Relaxed structures: Pbam Ru5Si3(010) on Pnnm InS(100)

2 cells of Ru5Si3(010) on 1 of InS(100), with [001] along [001]; the film is strained by +2.3% and −1.5% in the plane and +0.0% along its normal. The learned potential PET-MAD placed the film on the substrate, for up to three pairs of terminations. DFT then relaxed up to 6 Å on each side of the interface, with the rest of the substrate held and the rest of the film rigid, and the same atoms of each slab alone.

The interface (20 In, 30 Ru, 20 S and 18 Si atoms), relaxed in r2SCAN+rVV10:
88
Lattice="3.9544 0 0 0 10.6999 0 0 0 53.76" pbc="T T F"
S 0.004 6.6 7.324
In 1.982 6.918 8.657
S 1.981 9.19 9.809
In 1.972 4.712 10.522
In 0.004 9.355 11.365
S 3.949 3.404 11.527
S 0.005 6.921 12.184
In 3.954 1.146 12.663
In 1.982 6.64 13.796
S 1.977 1.636 14.225
S 1.977 9.064 14.394
In 1.977 4.075 14.87
In 0 9.425 15.993
S 0 3.714 16.469
S 0 6.986 16.638
In 0 1.275 17.113
In 1.977 6.625 18.237
S 1.977 1.636 18.713
S 1.977 9.064 18.882
In 1.977 4.075 19.357
In 0 9.425 20.481
S 0 3.714 20.956
S 0 6.986 21.126
In 0 1.275 21.601
In 1.977 6.625 22.725
S 1.977 1.636 23.2
S 1.977 9.064 23.369
In 1.977 4.075 23.845
In 0 9.425 24.969
S 0.001 3.662 25.423
S 0.004 7.074 25.783
In 0.002 1.248 26.197
In 1.982 6.395 27.233
S 1.98 1.48 27.807
In 1.978 3.935 28.421
S 1.99 7.772 29.344
S 0.001 4.106 29.983
In 3.928 10.511 30.296
In 0.023 6.626 30.637
S 1.891 1.881 31.915
Ru 3.865 1.235 32.814
Ru 3.861 7.159 33.212
Si 3.864 4.628 33.412
Si 3.86 9.672 33.427
Ru 1.886 2.997 33.874
Ru 1.884 8.29 34.184
Ru 1.886 0.195 34.522
Ru 1.887 5.607 34.52
Si 3.863 1.501 35.262
Ru 3.863 3.881 35.642
Si 3.863 6.634 35.589
Ru 3.863 9.147 35.803
Ru 1.886 2.075 36.692
Si 1.886 4.707 36.724
Ru 1.885 7.393 36.729
Si 1.886 10.179 36.753
Ru 3.864 0.298 37.817
Ru 3.864 5.597 37.806
Si 3.862 2.689 38.137
Si 3.863 8.004 38.183
Ru 1.884 3.909 38.947
Ru 1.884 9.258 38.947
Ru 1.889 1.232 39.398
Ru 1.889 6.582 39.398
Si 3.866 0.051 40.247
Si 3.866 5.401 40.247
Ru 3.862 2.968 40.564
Ru 3.862 8.318 40.564
Si 1.884 2.071 41.594
Ru 1.886 4.731 41.601
Si 1.884 7.421 41.594
Ru 1.886 10.081 41.601
Ru 3.862 1.173 42.642
Ru 3.862 6.523 42.642
Si 3.863 4.118 43.05
Si 3.863 9.468 43.05
Ru 1.885 2.883 43.806
Ru 1.885 8.233 43.806
Ru 1.885 0.194 44.212
Ru 1.885 5.544 44.212
Si 3.861 1.48 45.065
Si 3.861 6.83 45.065
Ru 3.862 3.892 45.52
Ru 3.862 9.242 45.52
Ru 1.883 1.931 46.338
Ru 1.883 7.281 46.338
Si 1.884 4.753 46.437
Si 1.884 10.103 46.437

The strained slab of Pbam Ru5Si3(010) alone (30 Ru and 18 Si atoms), relaxed in r2SCAN+rVV10:
48
Lattice="3.9544 0 0 0 10.6999 0 0 0 26.88" pbc="T T F"
Ru 3.869 1.75 6.842
Ru 3.869 7.1 6.842
Si 3.869 4.489 6.969
Si 3.869 9.838 6.968
Ru 1.892 2.977 7.688
Ru 1.892 8.326 7.688
Ru 1.891 0.205 8.056
Ru 1.891 5.555 8.056
Si 3.868 1.293 9.12
Si 3.868 6.643 9.12
Ru 3.869 3.849 9.307
Ru 3.869 9.199 9.307
Ru 1.891 2.09 10.25
Ru 1.891 7.44 10.25
Si 1.892 4.802 10.32
Si 1.892 10.152 10.32
Ru 3.869 0.309 11.387
Ru 3.869 5.659 11.387
Si 3.867 2.699 11.76
Si 3.867 8.048 11.76
Ru 1.889 3.945 12.533
Ru 1.889 9.295 12.533
Ru 1.894 1.269 12.984
Ru 1.894 6.619 12.984
Si 3.871 0.087 13.833
Si 3.871 5.437 13.833
Ru 3.867 3.004 14.15
Ru 3.867 8.354 14.15
Si 1.889 2.108 15.18
Ru 1.89 4.768 15.187
Si 1.889 7.458 15.18
Ru 1.89 10.117 15.187
Ru 3.867 1.21 16.227
Ru 3.867 6.559 16.227
Si 3.868 4.155 16.636
Si 3.868 9.505 16.636
Ru 1.89 2.92 17.392
Ru 1.89 8.27 17.392
Ru 1.889 0.231 17.797
Ru 1.889 5.581 17.797
Si 3.866 1.517 18.651
Si 3.866 6.867 18.651
Ru 3.867 3.929 19.106
Ru 3.867 9.278 19.106
Ru 1.887 1.968 19.924
Ru 1.887 7.318 19.924
Si 1.889 4.79 20.023
Si 1.889 10.14 20.023

The interface (20 In, 30 Ru, 20 S and 18 Si atoms), relaxed in r2SCAN+rVV10:
88
Lattice="3.9544 0 0 0 10.6999 0 0 0 51.84" pbc="T T F"
S 0.004 6.6 6.613
In 1.982 6.918 7.946
S 1.981 9.19 9.098
In 1.972 4.712 9.811
In 0.004 9.355 10.654
S 3.949 3.404 10.816
S 0.005 6.921 11.473
In 3.954 1.146 11.952
In 1.982 6.64 13.085
S 1.977 1.636 13.514
S 1.977 9.064 13.683
In 1.977 4.075 14.159
In 0 9.425 15.282
S 0 3.714 15.758
S 0 6.986 15.927
In 0 1.275 16.402
In 1.977 6.625 17.526
S 1.977 1.636 18.002
S 1.977 9.064 18.171
In 1.977 4.075 18.646
In 0 9.425 19.77
S 0 3.714 20.245
S 0 6.986 20.415
In 0 1.275 20.89
In 1.977 6.625 22.014
S 1.977 1.636 22.489
S 1.977 9.064 22.659
In 1.977 4.075 23.134
In 0 9.425 24.258
S 0.003 3.762 24.693
S 3.952 7.017 25.044
In 0.044 1.327 25.282
In 1.972 6.36 26.574
S 2.014 1.694 26.883
S 2.093 8.339 28.072
In 1.934 4.015 28.169
In 0.206 0.53 28.798
S 3.889 3.358 29.652
In 0.199 8.173 29.751
S 2.29 0.009 30.83
Ru 3.437 3.742 32.047
Si 3.383 6.406 32.022
Si 3.46 1.339 32.079
Ru 3.256 8.95 32.102
Ru 1.323 0.114 32.948
Ru 1.409 5.629 32.985
Si 1.422 3.303 33.43
Si 1.311 8.476 33.505
Ru 3.353 1.927 34.249
Ru 3.344 7.25 34.271
Ru 3.382 4.589 34.705
Ru 3.359 9.928 34.717
Si 1.38 0.486 35.447
Si 1.391 5.824 35.444
Ru 1.381 2.866 35.831
Ru 1.372 8.195 35.895
Ru 3.358 1.085 36.911
Si 3.354 3.746 36.909
Ru 3.35 6.413 36.924
Si 3.349 9.108 36.917
Ru 1.377 4.644 37.944
Ru 1.377 9.993 37.944
Si 1.377 1.722 38.262
Si 1.377 7.072 38.262
Ru 3.353 2.907 39.11
Ru 3.353 8.257 39.11
Ru 3.357 0.231 39.561
Ru 3.357 5.58 39.561
Si 1.381 4.399 40.41
Si 1.381 9.749 40.41
Ru 1.377 1.972 40.69
Ru 1.377 7.322 40.69
Si 3.353 1.077 41.761
Ru 3.354 3.713 41.824
Si 3.353 6.427 41.761
Ru 3.354 9.063 41.824
Ru 1.376 0.145 42.774
Ru 1.376 5.495 42.774
Si 1.377 2.947 42.973
Si 1.377 8.297 42.973
Ru 3.352 1.778 44.022
Ru 3.352 7.128 44.022
Ru 3.358 4.517 44.444
Ru 3.358 9.867 44.444
Si 1.375 0.788 45.112
Si 1.375 6.138 45.112
Ru 1.378 3.33 45.246
Ru 1.378 8.68 45.246

The strained slab of Pbam Ru5Si3(010) alone (30 Ru and 18 Si atoms), relaxed in r2SCAN+rVV10:
48
Lattice="3.9544 0 0 0 10.6999 0 0 0 26.88" pbc="T T F"
Si 3.368 1.082 6.812
Si 3.368 6.433 6.812
Ru 3.368 3.663 6.929
Ru 3.368 9.013 6.928
Ru 1.391 0.22 7.749
Ru 1.391 5.57 7.748
Si 1.391 3.214 8.245
Si 1.391 8.563 8.245
Ru 3.368 1.912 9.031
Ru 3.368 7.262 9.032
Ru 3.368 4.593 9.482
Ru 3.368 9.943 9.482
Si 1.391 0.486 10.219
Si 1.391 5.836 10.219
Ru 1.391 2.862 10.627
Ru 1.391 8.212 10.627
Ru 3.369 1.077 11.7
Si 3.368 3.761 11.693
Ru 3.369 6.427 11.7
Si 3.368 9.111 11.693
Ru 1.391 4.644 12.724
Ru 1.391 9.994 12.724
Si 1.391 1.723 13.043
Si 1.391 7.073 13.043
Ru 3.367 2.908 13.89
Ru 3.367 8.258 13.89
Ru 3.371 0.231 14.341
Ru 3.371 5.581 14.341
Si 1.395 4.399 15.191
Si 1.395 9.749 15.191
Ru 1.391 1.972 15.471
Ru 1.391 7.322 15.471
Si 3.367 1.078 16.542
Si 3.367 6.428 16.542
Ru 3.368 3.714 16.604
Ru 3.368 9.063 16.604
Ru 1.39 0.146 17.554
Ru 1.39 5.496 17.554
Si 1.391 2.948 17.754
Si 1.391 8.298 17.754
Ru 3.366 1.779 18.803
Ru 3.366 7.129 18.803
Ru 3.372 4.518 19.224
Ru 3.372 9.868 19.224
Si 1.389 0.788 19.892
Si 1.389 6.138 19.892
Ru 1.392 3.331 20.026
Ru 1.392 8.681 20.026

The interface (20 In, 30 Ru, 20 S and 18 Si atoms), relaxed in r2SCAN+rVV10:
88
Lattice="3.9544 0 0 0 10.6999 0 0 0 51.84" pbc="T T F"
S 0.004 6.6 6.667
In 1.982 6.918 8
S 1.981 9.19 9.152
In 1.972 4.712 9.865
In 0.004 9.355 10.708
S 3.949 3.404 10.87
S 0.005 6.921 11.527
In 3.954 1.146 12.006
In 1.982 6.64 13.139
S 1.977 1.636 13.568
S 1.977 9.064 13.737
In 1.977 4.075 14.213
In 0 9.425 15.336
S 0 3.714 15.812
S 0 6.986 15.981
In 0 1.275 16.456
In 1.977 6.625 17.58
S 1.977 1.636 18.056
S 1.977 9.064 18.225
In 1.977 4.075 18.7
In 0 9.425 19.824
S 0 3.714 20.299
S 0 6.986 20.469
In 0 1.275 20.944
In 1.977 6.625 22.068
S 1.977 1.636 22.543
S 1.977 9.064 22.712
In 1.977 4.075 23.188
In 0 9.425 24.312
S 0 3.708 24.768
S 3.954 6.997 24.993
In 3.953 1.278 25.455
In 1.976 6.515 26.536
S 1.975 1.628 27.028
In 1.975 4.066 27.872
S 1.977 8.604 27.904
In 3.95 0.652 29.429
S 3.952 3.611 29.376
In 0 7.766 29.432
S 1.971 1.932 31.258
Si 3.948 4.546 31.729
Ru 3.948 6.932 31.89
Si 3.948 9.405 31.988
Ru 3.948 1.415 32.598
Ru 1.97 3.557 32.823
Si 1.97 6.003 32.822
Si 1.97 0.126 33.048
Ru 1.971 8.536 33.136
Ru 3.947 5.146 34.088
Ru 3.948 10.12 34.318
Si 3.948 7.71 34.443
Si 3.948 2.821 34.576
Ru 1.97 1.35 35.022
Ru 1.97 6.676 35.269
Ru 1.97 4.009 35.678
Ru 1.97 9.34 35.772
Si 3.947 5.201 36.591
Si 3.947 10.567 36.673
Ru 3.948 2.263 36.865
Ru 3.948 7.596 36.909
Ru 1.97 0.466 37.935
Si 1.971 3.143 37.93
Ru 1.97 5.816 37.935
Si 1.971 8.493 37.93
Ru 3.947 4.062 38.984
Ru 3.947 9.412 38.984
Si 3.948 1.14 39.303
Si 3.948 6.49 39.303
Ru 1.969 2.325 40.151
Ru 1.969 7.675 40.151
Ru 1.972 5.011 40.615
Ru 1.972 10.36 40.615
Si 3.95 3.76 41.391
Si 3.95 9.11 41.391
Ru 3.947 1.337 41.825
Ru 3.947 6.687 41.825
Si 1.971 0.513 42.835
Ru 1.972 3.203 42.761
Si 1.971 5.863 42.835
Ru 1.972 8.553 42.761
Ru 3.949 4.843 44.093
Ru 3.949 10.193 44.093
Si 3.946 2.354 44.153
Si 3.946 7.704 44.153
Ru 1.967 1.374 45.007
Ru 1.967 6.724 45.007
Ru 1.972 3.957 45.204
Ru 1.972 9.307 45.204

The strained slab of Pbam Ru5Si3(010) alone (30 Ru and 18 Si atoms), relaxed in r2SCAN+rVV10:
48
Lattice="3.9544 0 0 0 10.6999 0 0 0 26.88" pbc="T T F"
Si 3.945 4.066 6.796
Si 3.945 9.416 6.796
Ru 3.944 1.448 6.924
Ru 3.944 6.798 6.924
Si 1.967 0.499 7.851
Ru 1.967 3.214 7.946
Si 1.967 5.848 7.851
Ru 1.967 8.564 7.946
Ru 3.944 4.959 9.026
Ru 3.944 10.309 9.026
Si 3.945 2.479 9.271
Si 3.945 7.829 9.271
Ru 1.968 1.333 10.118
Ru 1.968 6.683 10.118
Ru 1.967 4.01 10.572
Ru 1.967 9.36 10.572
Si 3.944 5.173 11.483
Si 3.944 10.523 11.483
Ru 3.945 2.264 11.727
Ru 3.945 7.614 11.727
Ru 1.966 0.479 12.783
Si 1.968 3.156 12.778
Ru 1.966 5.829 12.783
Si 1.968 8.505 12.778
Ru 3.944 4.075 13.833
Ru 3.944 9.425 13.833
Si 3.945 1.153 14.151
Si 3.945 6.503 14.151
Ru 1.966 2.338 14.999
Ru 1.966 7.688 14.999
Ru 1.969 5.023 15.463
Ru 1.969 10.373 15.463
Si 3.947 3.773 16.239
Si 3.947 9.123 16.239
Ru 3.944 1.35 16.673
Ru 3.944 6.7 16.673
Ru 1.969 3.216 17.609
Ru 1.969 8.566 17.609
Si 1.968 0.526 17.683
Si 1.968 5.876 17.683
Ru 3.946 4.856 18.941
Ru 3.946 10.206 18.941
Si 3.943 2.367 19.002
Si 3.943 7.717 19.002
Ru 1.964 1.387 19.856
Ru 1.964 6.737 19.856
Ru 1.969 3.97 20.053
Ru 1.969 9.32 20.053
